Relaxed point defects in Sc7Ir8K15O30 (C2/m)

Each is one defect in a periodic cell, named by the atoms that it adds and removes. Nearby atoms may have rearranged, and its site needn't be the most stable one. Unless it was free, the lattice is the bulk crystal's, which may come from another functional.

Sc in place of one O atom (Ir8K15O29Sc8, charge +1), loosely relaxed in r2SCAN:
60
Lattice="1.1857 0 -9.3943 0 -9.6364 0 -8.7432 -4.8182 0.2298" pbc="T T T"
Sc -7.521 -11.247 -9.135
O -6.106 -9.645 -9.065
Sc -7.485 -7.96 -9.11
O -6.134 -12.822 -9.005
O -6.117 -6.387 -8.932
K -4.159 -8.098 -8.368
K -4.104 -11.274 -8.34
K -4.115 -4.791 -8.289
O -2.027 -9.646 -7.707
O -1.839 -6.362 -7.749
O -2.105 -3.159 -7.665
Ir -0.605 -8.05 -7.64
Ir -0.688 -1.613 -7.563
Sc -0.715 -4.704 -7.472
O 0.665 -9.676 -7.382
O 0.72 -6.4 -7.343
O 0.729 -3.2 -7.306
K -6.081 -12.873 -6.357
K -6.154 -9.616 -6.352
K -6.112 -6.435 -6.295
Ir -2.846 -6.888 -6.109
O -4.273 -11.154 -5.72
O -1.314 -8.167 -5.695
O -4.079 -4.907 -5.747
Ir -2.65 -3.208 -5.686
Sc -2.827 -9.743 -5.591
O -1.333 -1.64 -5.549
O -4.27 -8.144 -5.44
K 0.561 -0.029 -4.756
K -8.125 -11.301 -4.522
Sc -2.582 -5.312 -4.52
K -8.094 -8.012 -4.444
O -6.253 -12.787 -3.71
Ir -4.769 -11.273 -3.667
O -6.085 -9.674 -3.736
O -3.384 -3.352 -3.652
O -6.239 -6.479 -3.615
O -3.409 -9.666 -3.517
Ir -4.807 -8.047 -3.482
Sc -5.073 -4.804 -3.336
O -3.593 -6.325 -3.147
K -1.437 -8.021 -2.901
K -1.408 -1.634 -2.868
K -1.278 -4.674 -2.414
O -8.215 -11.169 -1.886
O -8.134 -8.014 -1.808
O -8.157 -4.788 -1.844
Ir -6.841 -12.78 -1.669
Sc -6.729 -9.647 -1.693
O -5.37 -11.27 -1.633
Ir -6.816 -6.408 -1.595
O -5.432 -7.984 -1.493
O -5.507 -4.741 -1.402
K -3.352 -9.619 -0.909
K -3.406 -3.133 -0.885
K -3.439 -6.471 -0.736
O -1.321 -7.998 -0.314
O -1.336 -1.595 -0.236
O -1.375 -4.738 -0.04
Sc -8.716 -14.425 0.198

Sc in place of one O atom (Ir8K15O29Sc8, charge +3), loosely relaxed in r2SCAN:
60
Lattice="1.1857 0 -9.3943 0 -9.6364 0 -8.7432 -4.8182 0.2298" pbc="T T T"
Sc -7.56 -11.231 -9.09
Sc -7.56 -8.045 -9.091
O -6.155 -12.843 -8.972
O -6.153 -6.436 -8.97
O -6.14 -9.639 -8.946
K -4.18 -11.338 -8.375
K -4.178 -7.946 -8.37
O -1.897 -9.641 -8.211
K -4.153 -4.82 -8.224
Ir -0.715 -8.017 -7.576
Ir -0.711 -1.627 -7.579
O -2.167 -6.475 -7.509
O -2.166 -3.165 -7.512
O 0.628 -9.638 -7.424
Sc -0.826 -4.82 -7.413
O 0.59 -6.425 -7.247
O 0.593 -3.217 -7.247
Sc -2.509 -9.653 -6.467
K -6.071 -12.792 -6.309
K -6.192 -9.64 -6.286
K -6.073 -6.481 -6.308
O -4.04 -11.01 -5.53
O -4.052 -8.254 -5.537
O -1.451 -8.154 -5.478
Ir -2.805 -6.497 -5.484
O -4.098 -4.819 -5.533
Ir -2.8 -3.142 -5.484
O -1.437 -1.497 -5.483
O -1.542 -4.821 -5.382
K 0.504 -6.486 -4.657
K 0.504 -3.156 -4.657
K -8.103 -4.816 -4.531
Sc -3.068 -9.609 -4.244
O -6.184 -12.868 -3.662
O -6.369 -9.638 -3.674
O -6.188 -6.402 -3.661
Ir -4.906 -11.069 -3.516
Ir -4.914 -8.2 -3.515
O -3.469 -6.615 -3.468
Sc -4.824 -4.817 -3.528
O -3.468 -3.025 -3.47
K -1.533 -4.818 -2.77
K -1.238 -7.899 -2.714
K -1.244 -1.738 -2.722
O -8.136 -4.819 -1.842
O -8.208 -11.201 -1.749
O -8.208 -8.073 -1.749
Ir -6.807 -12.833 -1.647
O -5.443 -11.239 -1.564
Sc -6.865 -9.638 -1.597
O -5.444 -8.035 -1.562
Ir -6.809 -6.441 -1.646
O -5.469 -4.819 -1.505
K -3.319 -9.634 -1.14
K -3.448 -6.463 -0.802
K -3.447 -3.174 -0.804
O -1.359 -7.999 -0.171
O -1.357 -1.639 -0.176
O -1.432 -4.82 -0.042
Sc -8.65 -4.821 0.21

Sc in place of one O atom (Ir8K15O29Sc8, charge +5), loosely relaxed in r2SCAN:
60
Lattice="1.1857 0 -9.3943 0 -9.6364 0 -8.7432 -4.8182 0.2298" pbc="T T T"
Sc 1.12 -0.08 -9.383
Sc 1.074 -3.009 -9.226
O -6.343 -12.505 -9.008
Sc 0.558 -6.872 -8.949
O -6.165 -6.409 -8.949
K -4.023 -7.942 -8.411
K -4.015 -11.403 -8.159
K -4.224 -4.811 -8.229
O -2.15 -9.73 -7.636
O -2.155 -6.445 -7.568
O -2.16 -3.252 -7.54
Ir -0.775 -1.668 -7.506
Ir -0.885 -8.133 -7.4
O 0.529 -9.681 -7.326
O 0.636 -3.264 -7.254
O 0.463 -6.499 -7.053
Sc -0.862 -4.799 -7.145
K -6.093 -9.682 -6.677
K -6.182 -12.87 -6.271
K -6.138 -6.411 -6.282
O -4.105 -7.948 -5.762
O -4.177 -11.264 -5.61
Sc -2.761 -9.616 -5.586
O -4.115 -4.767 -5.614
Ir -2.741 -6.362 -5.543
Ir -2.776 -3.168 -5.491
O -1.364 -1.601 -5.528
O -1.401 -7.979 -5.442
O -1.428 -4.748 -5.241
K 0.584 -9.573 -4.655
K -8.137 -11.21 -4.377
K -8.153 -7.89 -4.436
O -5.974 -9.494 -4.269
Ir -4.639 -7.894 -3.779
Ir -4.823 -11.183 -3.692
O -6.19 -12.804 -3.638
O -3.426 -9.625 -3.617
O -6.107 -6.376 -3.64
Sc -4.752 -4.757 -3.625
O -3.325 -6.345 -3.522
O -3.436 -3.09 -3.468
K -1.373 -1.596 -2.875
K -1.547 -8.111 -2.806
K -1.42 -4.71 -2.729
Sc -6.16 -9.175 -2.379
O -8.411 -11.442 -1.931
Ir -6.869 -12.836 -1.69
O -5.026 -7.742 -1.68
O -8.087 -4.866 -1.74
O -5.694 -11.04 -1.556
Ir -6.665 -6.416 -1.6
O -5.488 -4.745 -1.539
O -7.744 -8.437 -1.361
K -3.47 -9.785 -0.935
K -3.573 -3.098 -0.856
K -3.304 -6.194 -0.837
Sc -7.575 -10.484 -0.629
O -1.439 -1.635 -0.245
O -1.695 -8.363 -0.121
O -0.74 -4.957 -0.076

Sc in place of one O atom (Ir8K15O29Sc8, charge -1), loosely relaxed in r2SCAN:
60
Lattice="1.1857 0 -9.3943 0 -9.6364 0 -8.7432 -4.8182 0.2298" pbc="T T T"
Sc 1.133 -6.44 -9.386
Sc 1.184 -3.166 -9.389
Sc 1.178 -9.628 -9.341
O -6.228 -9.713 -9.115
O -6.173 -6.413 -8.992
O -6.191 -12.805 -8.935
K -4.356 -8.3 -8.644
K -4.114 -11.28 -8.215
K -4.223 -4.737 -8.165
O -1.699 -6.431 -7.979
O -1.944 -9.708 -7.66
Ir -0.542 -8.084 -7.524
Sc -0.752 -4.729 -7.499
O -2.148 -3.186 -7.521
Ir -0.662 -1.679 -7.502
O 0.707 -6.378 -7.33
O 0.755 -3.285 -7.318
O 0.719 -0.117 -7.292
Ir -3.043 -7.134 -6.753
K -6.116 -9.71 -6.377
K -6.177 -12.771 -6.277
K -6.031 -6.45 -6.308
O -4.128 -11.15 -5.59
Sc -2.654 -9.537 -5.603
O -4.31 -8.249 -5.607
Ir -2.636 -3.234 -5.464
O -1.258 -1.681 -5.51
O -0.996 -8.225 -5.405
O -4.312 -4.546 -5.395
Sc -2.769 -5.752 -5.012
K -8.116 -11.211 -4.491
K -8.026 -7.973 -4.472
K -8.009 -4.944 -4.417
O -6.084 -9.599 -3.761
O -6.249 -12.721 -3.608
Ir -4.742 -11.196 -3.596
Ir -4.748 -7.995 -3.597
O -6.104 -6.401 -3.626
O -3.382 -9.616 -3.513
Sc -4.904 -4.627 -3.397
O -3.338 -3.126 -3.439
O -3.447 -6.305 -3.249
K -1.358 -1.553 -2.861
K -1.402 -8.025 -2.824
K -1.409 -4.676 -2.639
O -8.26 -11.178 -1.88
Sc -6.802 -9.682 -1.751
O -8.15 -8.015 -1.841
O -8.131 -4.765 -1.76
Ir -6.838 -12.758 -1.596
O -5.434 -7.997 -1.645
Ir -6.793 -6.396 -1.639
O -5.391 -11.205 -1.533
O -5.497 -4.72 -1.389
K -3.371 -9.601 -0.896
K -3.573 -6.444 -0.835
K -3.448 -3.108 -0.771
O -1.383 -8.048 -0.235
O -1.376 -1.593 -0.223
O -1.435 -4.711 -0.115

Sc in place of one O atom (Ir8K15O29Sc8, charge -3), loosely relaxed in r2SCAN:
60
Lattice="1.1857 0 -9.3943 0 -9.6364 0 -8.7432 -4.8182 0.2298" pbc="T T T"
O -6.122 -9.591 -9.076
Sc -7.425 -4.791 -9.041
O -6.118 -12.742 -8.904
O -6.089 -6.404 -8.762
K -4.147 -4.678 -8.484
K -4.104 -8.037 -8.437
K -4.098 -11.192 -8.323
O -2.068 -9.573 -7.656
O -2.139 -6.347 -7.728
O -2.148 -3.127 -7.733
Sc -0.777 -4.695 -7.62
Ir -0.743 -1.567 -7.574
Ir -0.714 -7.968 -7.499
O 0.615 -3.18 -7.42
O 0.593 -9.576 -7.304
O 0.594 -6.278 -7.331
K -6.204 -9.517 -6.416
K -6.237 -12.628 -6.29
K -6.343 -6.397 -6.228
Sc -3.157 -6.1 -6.004
O -4.332 -7.922 -5.869
O -4.27 -10.975 -5.728
O -4.469 -4.632 -5.708
Ir -2.754 -3.307 -5.706
Sc -2.808 -9.503 -5.581
O -1.388 -1.706 -5.608
O -0.929 -8.378 -5.51
K 0.554 -3.26 -4.73
K -8.088 -11.188 -4.44
Ir -2.098 -7.23 -4.36
K -8.029 -4.957 -4.28
O -6.146 -9.628 -3.796
Ir -4.788 -11.21 -3.697
Ir -4.849 -7.995 -3.665
O -3.374 -3.148 -3.709
O -6.264 -12.762 -3.645
O -3.432 -9.66 -3.546
O -6.229 -6.477 -3.508
Sc -4.854 -4.656 -3.503
O -3.665 -6.325 -3.428
K -1.379 -1.716 -2.991
K -1.718 -4.914 -2.763
K -1.041 -8.504 -2.407
O 0.171 -3.66 -2.225
O -8.175 -11.288 -1.773
Sc -6.856 -9.53 -1.775
Ir -6.672 -12.769 -1.587
O -5.373 -11.148 -1.65
O -5.302 -8.117 -1.64
O -7.836 -4.89 -1.597
O -4.989 -4.372 -1.561
Ir -6.673 -6.547 -1.416
K -3.354 -9.577 -0.908
K -3.437 -6.436 -0.906
K -3.208 -2.893 -0.946
O -1.257 -1.444 -0.272
O -1.436 -4.768 -0.153
O -1.361 -7.948 -0.13
Sc -8.621 -7.932 0.007
Sc -8.728 -11.169 0.206

Sc in place of one O atom (Ir8K15O29Sc8, charge +2, atomic moments summing to 1 μB), loosely relaxed in r2SCAN:
60
Lattice="1.1857 0 -9.3943 0 -9.6364 0 -8.7432 -4.8182 0.2298" pbc="T T T"
Sc -7.509 -11.224 -9.117
O -6.109 -9.638 -9.055
Sc -7.48 -7.95 -9.127
O -6.145 -12.81 -8.999
O -6.114 -6.372 -8.933
K -4.175 -8.082 -8.406
K -4.108 -11.265 -8.342
K -4.118 -4.745 -8.332
O -1.927 -6.289 -7.825
O -2.06 -9.624 -7.674
O -2.083 -3.136 -7.68
Ir -0.689 -8.011 -7.563
Ir -0.696 -1.577 -7.564
Sc -0.697 -4.67 -7.496
O 0.589 -9.581 -7.378
O 0.669 -6.382 -7.317
O 0.723 -3.164 -7.32
K -6.091 -12.876 -6.352
K -6.143 -9.58 -6.338
K -6.111 -6.417 -6.308
Ir -2.729 -6.967 -6.164
O -4.033 -4.945 -5.806
O -4.307 -11.175 -5.72
Ir -2.645 -3.232 -5.717
Sc -2.831 -9.836 -5.563
O -1.316 -8.257 -5.553
O -1.329 -1.666 -5.547
O -4.182 -8.095 -5.435
K 0.586 -0.074 -4.729
Sc -2.562 -5.331 -4.564
K -8.116 -11.313 -4.49
K -8.083 -8.029 -4.442
O -6.254 -12.797 -3.705
Ir -4.77 -11.288 -3.663
O -6.069 -9.678 -3.726
O -3.382 -3.388 -3.687
O -6.22 -6.488 -3.623
O -3.414 -9.679 -3.51
Ir -4.788 -8.043 -3.504
Sc -5.057 -4.8 -3.352
O -3.572 -6.335 -3.204
K -1.413 -1.648 -2.861
K -1.452 -8.041 -2.822
K -1.277 -4.678 -2.423
O -8.229 -11.18 -1.855
O -8.133 -8.018 -1.811
O -8.168 -4.786 -1.84
Ir -6.843 -12.783 -1.666
Sc -6.736 -9.662 -1.691
O -5.373 -11.278 -1.632
Ir -6.815 -6.411 -1.608
O -5.439 -7.993 -1.529
O -5.505 -4.747 -1.428
K -3.363 -9.629 -0.889
K -3.399 -3.127 -0.901
K -3.441 -6.47 -0.799
O -1.352 -7.991 -0.168
O -1.331 -1.57 -0.226
O -1.361 -4.728 -0.049
Sc -8.684 -4.796 0.181

Sc in place of one O atom (Ir8K15O29Sc8, charge +4, atomic moments summing to 0.5 μB), loosely relaxed in r2SCAN:
60
Lattice="1.1857 0 -9.3943 0 -9.6364 0 -8.7432 -4.8182 0.2298" pbc="T T T"
Sc 1.027 -3.119 -9.383
Sc 1.097 -0.08 -9.357
Sc 0.623 -6.561 -9.285
O -6.279 -12.81 -8.991
O -6.229 -6.444 -9.017
K -4.08 -7.916 -8.304
K -4.193 -4.826 -8.28
K -3.717 -11.288 -7.899
O -2.046 -9.59 -7.571
Ir -0.754 -8.011 -7.474
O -2.141 -6.43 -7.54
O -2.081 -3.223 -7.499
Ir -0.727 -1.606 -7.474
O 0.595 -9.618 -7.342
O 0.641 -6.382 -7.293
Sc -0.809 -4.798 -7.316
O 0.659 -3.236 -7.347
K -6.088 -9.586 -6.452
K -6.154 -12.822 -6.292
K -6.137 -6.421 -6.341
O -4.14 -7.972 -5.655
O -4.106 -4.798 -5.652
O -4.129 -11.237 -5.55
Sc -2.728 -9.521 -5.491
O -1.317 -7.959 -5.477
Ir -2.743 -6.395 -5.532
Ir -2.747 -3.191 -5.489
O -1.386 -1.577 -5.5
O -1.409 -4.796 -5.337
K 0.542 -3.088 -4.762
K -8.135 -4.81 -4.482
K -8.15 -11.236 -4.419
O -6.08 -9.588 -4
O -6.159 -12.814 -3.669
Ir -4.752 -7.98 -3.665
O -6.171 -6.418 -3.681
Sc -4.735 -4.849 -3.677
Ir -4.777 -11.22 -3.637
O -3.427 -9.607 -3.524
O -3.376 -6.431 -3.499
O -3.431 -3.156 -3.492
K -1.403 -7.986 -2.828
K -1.455 -4.779 -2.785
K -1.431 -1.591 -2.848
Sc -6.701 -9.274 -2.171
Ir -6.828 -12.915 -1.763
O -8.227 -8.036 -1.793
O -8.137 -4.812 -1.81
Ir -6.821 -6.421 -1.678
O -5.452 -11.168 -1.641
O -8.116 -11.096 -1.606
O -5.352 -7.932 -1.62
O -5.513 -4.814 -1.614
K -3.458 -9.657 -0.905
K -3.535 -6.373 -0.86
K -3.486 -3.187 -0.855
Sc -6.728 -11.108 -0.194
O -1.584 -8.181 -0.196
O -1.461 -1.611 -0.195
O -1.478 -4.802 -0.084

Sc in place of one O atom (Ir8K15O29Sc8, charge -2, atomic moments summing to 1 μB), loosely relaxed in r2SCAN:
60
Lattice="1.1857 0 -9.3943 0 -9.6364 0 -8.7432 -4.8182 0.2298" pbc="T T T"
O -6.117 -9.584 -9.072
Sc -7.491 -4.786 -9.058
O -6.151 -12.761 -8.914
O -6.119 -6.409 -8.854
K -4.098 -8.023 -8.455
K -4.187 -4.677 -8.441
K -4.11 -11.203 -8.263
O -2.143 -6.347 -7.748
O -2.158 -3.143 -7.708
O -2.072 -9.585 -7.644
Sc -0.792 -4.717 -7.595
Ir -0.755 -1.58 -7.562
Ir -0.718 -7.977 -7.512
O 0.613 -3.201 -7.398
O 0.587 -9.589 -7.313
O 0.598 -6.284 -7.35
K -6.189 -9.53 -6.398
K -6.238 -12.639 -6.294
K -6.332 -6.396 -6.28
Sc -3.161 -6.109 -6.019
O -4.314 -7.926 -5.875
O -4.262 -10.982 -5.677
O -4.47 -4.633 -5.699
Ir -2.745 -3.316 -5.683
Sc -2.8 -9.494 -5.564
O -1.389 -1.71 -5.591
O -0.928 -8.358 -5.526
K 0.568 -3.247 -4.726
K -8.035 -11.205 -4.472
Ir -2.059 -7.166 -4.387
K -8.032 -4.95 -4.304
O -6.118 -9.609 -3.779
Ir -4.774 -11.206 -3.661
Ir -4.804 -7.984 -3.677
O -3.367 -3.156 -3.662
O -6.241 -12.765 -3.63
O -6.191 -6.463 -3.599
Sc -4.825 -4.664 -3.553
O -3.42 -9.647 -3.526
O -3.606 -6.281 -3.407
K -1.398 -1.692 -2.961
K -1.543 -4.832 -2.807
K -1.112 -8.478 -2.427
O -8.372 -8.267 -1.906
O -8.185 -11.233 -1.792
Sc -6.8 -9.609 -1.752
O -5.315 -8.099 -1.664
Ir -6.72 -12.775 -1.595
O -5.367 -11.187 -1.6
O -7.908 -4.87 -1.646
Ir -6.7 -6.502 -1.548
O -5.175 -4.531 -1.546
K -3.375 -9.607 -0.882
K -3.408 -6.437 -0.919
K -3.301 -2.998 -0.939
O -1.303 -1.488 -0.27
O -1.422 -4.748 -0.158
O -1.373 -7.95 -0.146
Sc -8.678 -7.958 0.118
Sc -8.732 -11.186 0.215

Sc in place of one O atom (Ir8K15O29Sc8, charge -4, atomic moments summing to 1 μB), loosely relaxed in r2SCAN:
60
Lattice="1.1857 0 -9.3943 0 -9.6364 0 -8.7432 -4.8182 0.2298" pbc="T T T"
O -6.123 -9.591 -9.089
Sc -7.517 -14.408 -8.943
O -6.127 -12.722 -8.937
O -6.146 -6.447 -8.777
K -4.276 -4.783 -8.507
K -4.115 -8.053 -8.434
K -4.058 -11.207 -8.324
O -2.018 -9.544 -7.664
O -2.153 -6.393 -7.722
O -2.378 -3.394 -7.72
Sc -0.819 -4.67 -7.641
Ir -0.737 -1.585 -7.631
Ir -0.666 -7.937 -7.478
O 0.615 -3.217 -7.444
O 0.612 -6.239 -7.328
O 0.839 -9.338 -7.209
K -6.188 -9.493 -6.429
K -6.114 -12.525 -6.305
K -6.371 -6.399 -6.236
Sc -3.146 -6.102 -5.994
O -4.322 -7.909 -5.864
O -4.23 -10.93 -5.724
O -4.495 -4.665 -5.687
Ir -2.777 -3.354 -5.672
Sc -2.752 -9.512 -5.604
O -1.404 -1.752 -5.643
O -0.894 -8.373 -5.493
K 0.541 -3.263 -4.758
K -8.073 -11.198 -4.457
Ir -2.081 -7.246 -4.347
K -8.005 -4.946 -4.258
O -6.145 -9.618 -3.81
O -6.244 -12.754 -3.655
Ir -4.776 -11.192 -3.694
Ir -4.844 -7.989 -3.672
O -3.368 -3.13 -3.658
O -3.42 -9.644 -3.553
O -6.223 -6.474 -3.507
Sc -4.841 -4.646 -3.509
O -3.656 -6.326 -3.431
K -1.374 -1.716 -3.015
K -1.718 -4.923 -2.761
K -1.022 -8.522 -2.384
O 0.166 -3.658 -2.255
O -8.176 -11.283 -1.779
Sc -6.868 -9.52 -1.779
O -5.375 -11.136 -1.66
Ir -6.67 -12.767 -1.59
O -5.303 -8.126 -1.646
O -5.002 -4.383 -1.562
O -7.822 -4.886 -1.536
Ir -6.68 -6.559 -1.413
K -3.36 -9.579 -0.915
K -3.457 -6.426 -0.9
K -3.241 -2.905 -0.892
O -1.268 -1.43 -0.349
O -1.453 -4.772 -0.177
O -1.382 -7.92 -0.126
Sc -8.66 -7.925 0.002
Sc -8.73 -11.158 0.212

Sc in place of one K atom (Ir8K14O30Sc8, charge +2), loosely relaxed in r2SCAN:
60
Lattice="1.1857 0 -9.3943 0 -9.6364 0 -8.7432 -4.8182 0.2298" pbc="T T T"
Sc 1.081 -3.068 -9.376
Sc 1.126 -6.403 -9.33
Sc -7.554 -14.441 -9.126
O -6.197 -6.432 -8.959
O -5.727 -10.01 -8.915
O -6.019 -12.812 -8.844
Sc -4.462 -11.51 -8.823
K -4.123 -7.99 -8.291
K -4.163 -4.975 -8.232
O -2.169 -9.647 -7.684
O -2.448 -3.01 -7.742
O -2.144 -6.438 -7.564
Ir -0.839 -1.593 -7.581
Ir -0.773 -8.009 -7.512
O 0.555 -9.67 -7.35
Sc -0.868 -4.728 -7.441
O 0.565 -6.347 -7.313
O 0.585 -3.219 -7.345
K -6.157 -9.605 -6.298
K -6.17 -6.456 -6.308
K -6.218 -12.836 -6.22
O -4.237 -11.252 -5.637
Sc -2.808 -9.634 -5.632
O -4.164 -8.001 -5.62
Ir -2.788 -6.413 -5.555
O -4.189 -4.817 -5.631
Ir -2.854 -3.185 -5.623
O -1.431 -1.627 -5.591
O -1.405 -8.014 -5.52
O -1.468 -4.768 -5.46
K 0.555 -6.443 -4.686
K 0.577 -3.178 -4.682
K 0.567 -0.014 -4.694
O -6.12 -9.67 -3.703
O -6.178 -12.831 -3.552
Ir -4.754 -11.263 -3.605
O -3.407 -9.653 -3.569
Ir -4.776 -8.041 -3.605
O -6.18 -6.45 -3.638
Sc -4.768 -4.865 -3.599
O -3.365 -3.215 -3.59
O -3.396 -6.455 -3.523
K -1.398 -4.853 -2.856
K -1.381 -1.613 -2.906
K -1.397 -8.011 -2.845
O -8.069 -4.751 -1.764
O -8.118 -11.22 -1.746
Sc -6.735 -9.601 -1.734
O -8.154 -8.099 -1.736
Ir -6.732 -12.838 -1.577
O -5.389 -7.999 -1.577
Ir -6.783 -6.43 -1.628
O -5.414 -4.829 -1.516
O -5.281 -11.271 -1.449
K -3.303 -3.256 -0.972
K -3.335 -9.554 -0.92
K -3.41 -6.47 -0.844
O -1.394 -1.539 -0.262
O -1.316 -8.005 -0.179
O -1.341 -4.795 -0.122

Ir in place of one O atom (Ir9K15O29Sc7, charge +1, atomic moments summing to 1.9 μB), loosely relaxed in r2SCAN:
60
Lattice="1.1857 0 -9.3943 0 -9.6364 0 -8.7432 -4.8182 0.2298" pbc="T T T"
Sc -7.547 -11.241 -9.15
Sc -7.545 -8.033 -9.152
O -6.17 -12.852 -8.989
O -6.095 -9.636 -9.014
O -6.169 -6.421 -8.993
K -4.161 -11.332 -8.287
K -4.158 -7.942 -8.291
K -4.17 -4.817 -8.292
O -2.07 -9.632 -7.573
O -2.17 -6.433 -7.563
O -2.17 -3.198 -7.562
Ir -0.746 -7.988 -7.506
Sc -0.792 -4.816 -7.491
Ir -0.747 -1.642 -7.507
O 0.577 -9.634 -7.37
O 0.636 -6.376 -7.342
O 0.634 -3.253 -7.342
K -6.196 -12.859 -6.356
K -6.198 -6.404 -6.36
K -6.113 -9.632 -6.338
Sc -2.7 -9.639 -5.663
O -4.196 -11.292 -5.61
O -4.201 -7.969 -5.606
Ir -2.807 -6.408 -5.553
O -4.188 -4.815 -5.632
Ir -2.805 -3.223 -5.553
O -1.393 -7.955 -5.52
O -1.39 -1.678 -5.519
O -1.442 -4.816 -5.445
K 0.476 -9.627 -4.714
K 0.579 -6.406 -4.728
K 0.582 -3.223 -4.728
O -6.293 -12.872 -3.702
O -6.125 -9.639 -3.719
O -6.286 -6.398 -3.706
Ir -4.821 -11.304 -3.608
Ir -4.817 -7.973 -3.61
Sc -4.897 -4.816 -3.581
O -3.462 -6.398 -3.538
O -3.461 -3.239 -3.536
Ir -3.201 -9.639 -3.239
K -1.237 -7.844 -2.801
K -1.475 -4.821 -2.833
K -1.236 -1.8 -2.801
O -8.16 -11.167 -1.81
O -8.158 -8.107 -1.809
O -8.168 -4.82 -1.819
Ir -6.836 -12.839 -1.661
Sc -6.754 -9.639 -1.662
Ir -6.834 -6.436 -1.664
O -5.413 -11.309 -1.602
O -5.413 -7.969 -1.607
O -5.491 -4.818 -1.539
K -3.423 -6.472 -0.857
K -3.423 -3.169 -0.856
K -3.447 -9.645 -0.53
O -1.379 -8.01 -0.183
O -1.377 -1.624 -0.182
O -1.419 -4.817 -0.134
Sc -0.022 -9.635 -0.024

Ir in place of one O atom (Ir9K15O29Sc7, charge -1), loosely relaxed in r2SCAN:
60
Lattice="1.1857 0 -9.3943 0 -9.6364 0 -8.7432 -4.8182 0.2298" pbc="T T T"
Sc -7.527 -11.24 -9.159
Sc -7.526 -8.031 -9.158
O -6.089 -9.636 -9.013
O -6.154 -12.843 -8.929
O -6.153 -6.429 -8.931
K -4.139 -11.306 -8.283
K -4.139 -7.965 -8.281
K -4.16 -4.816 -8.271
O -2.05 -9.635 -7.58
O -2.16 -6.438 -7.599
O -2.16 -3.196 -7.598
Ir -0.732 -7.991 -7.517
Sc -0.789 -4.817 -7.481
Ir -0.731 -1.644 -7.519
O 0.59 -9.636 -7.359
O 0.645 -6.365 -7.342
O 0.646 -3.269 -7.341
K -6.195 -12.847 -6.305
K -6.094 -9.636 -6.309
K -6.193 -6.425 -6.306
O -4.194 -11.286 -5.641
Sc -2.734 -9.639 -5.622
O -4.192 -7.988 -5.636
Ir -2.808 -6.407 -5.574
O -4.201 -4.818 -5.64
Ir -2.81 -3.228 -5.573
O -1.378 -7.943 -5.545
O -1.377 -1.694 -5.547
O -1.438 -4.816 -5.45
K 0.417 -9.632 -4.7
K -8.145 -11.226 -4.484
K -8.146 -8.041 -4.486
O -6.375 -12.925 -3.673
O -6.16 -9.635 -3.732
O -6.376 -6.343 -3.672
Ir -4.842 -11.312 -3.611
Ir -4.845 -7.957 -3.608
O -3.461 -6.375 -3.558
Sc -4.924 -4.82 -3.588
O -3.463 -3.261 -3.557
Ir -3.145 -9.64 -3.255
K -1.472 -4.819 -2.852
K -1.259 -7.819 -2.829
K -1.263 -1.819 -2.827
O -8.166 -11.157 -1.808
O -8.166 -8.112 -1.805
O -8.193 -4.817 -1.804
Sc -6.707 -9.635 -1.706
Ir -6.852 -12.842 -1.63
O -5.423 -11.32 -1.574
O -5.425 -7.952 -1.57
Ir -6.85 -6.429 -1.632
O -5.494 -4.817 -1.514
K -3.419 -6.484 -0.904
K -3.421 -3.151 -0.903
K -3.427 -9.638 -0.56
O -1.354 -8.011 -0.197
O -1.353 -1.622 -0.198
O -1.421 -4.816 -0.139
Sc -8.736 -4.817 0.212

Ir in place of one O atom (Ir9K15O29Sc7, charge -3), loosely relaxed in r2SCAN:
60
Lattice="1.1857 0 -9.3943 0 -9.6364 0 -8.7432 -4.8182 0.2298" pbc="T T T"
O -6.127 -9.644 -9.061
O -6.093 -12.837 -8.983
O -6.122 -6.434 -8.85
K -4.128 -11.253 -8.377
K -4.178 -8.022 -8.275
K -4.088 -4.794 -8.341
O -2.152 -9.613 -7.659
O -2.175 -6.448 -7.559
O -2.147 -3.159 -7.625
Ir -0.754 -1.583 -7.561
Ir -0.771 -8.014 -7.533
Sc -0.717 -4.777 -7.53
O 0.597 -9.607 -7.402
O 0.682 -6.482 -7.375
O 0.662 -3.139 -7.445
K -6.098 -12.868 -6.371
K -6.317 -9.61 -6.345
K -6.148 -6.402 -6.303
O -4.33 -11.137 -5.754
O -4.353 -8.12 -5.657
Sc -2.891 -9.645 -5.603
Ir -2.841 -6.504 -5.552
O -4.137 -4.813 -5.635
Ir -2.812 -3.126 -5.594
O -1.423 -8.088 -5.513
O -1.402 -1.547 -5.548
Ir -1.129 -4.828 -5.131
K 0.574 -9.634 -4.747
K -8.045 -11.441 -4.432
K -8.029 -7.848 -4.392
O -6.162 -12.859 -3.693
Ir -4.821 -11.225 -3.668
O -6.212 -9.659 -3.749
Ir -4.874 -8.048 -3.597
O -6.194 -6.383 -3.559
O -3.41 -3.105 -3.61
O -3.458 -9.635 -3.541
O -3.492 -6.542 -3.543
Sc -4.783 -4.79 -3.491
K -1.422 -8.032 -2.862
K -1.335 -1.697 -2.902
K -1.843 -5.01 -2.481
O 0.109 -3.754 -2.152
O -8.17 -11.374 -1.808
Sc -6.92 -9.574 -1.769
O -8.074 -4.803 -1.847
Ir -6.678 -12.849 -1.653
O -5.377 -11.215 -1.65
O -4.914 -4.479 -1.552
O -5.429 -8.061 -1.544
Ir -6.844 -6.479 -1.517
K -3.385 -9.594 -0.906
K -3.537 -6.528 -0.761
K -3.249 -2.929 -0.842
O -1.36 -8.041 -0.206
O -1.304 -1.524 -0.227
O -1.421 -4.887 -0.09
Sc -8.67 -7.993 0.065
Sc -8.731 -11.259 0.222
Sc -8.609 -4.842 0.159
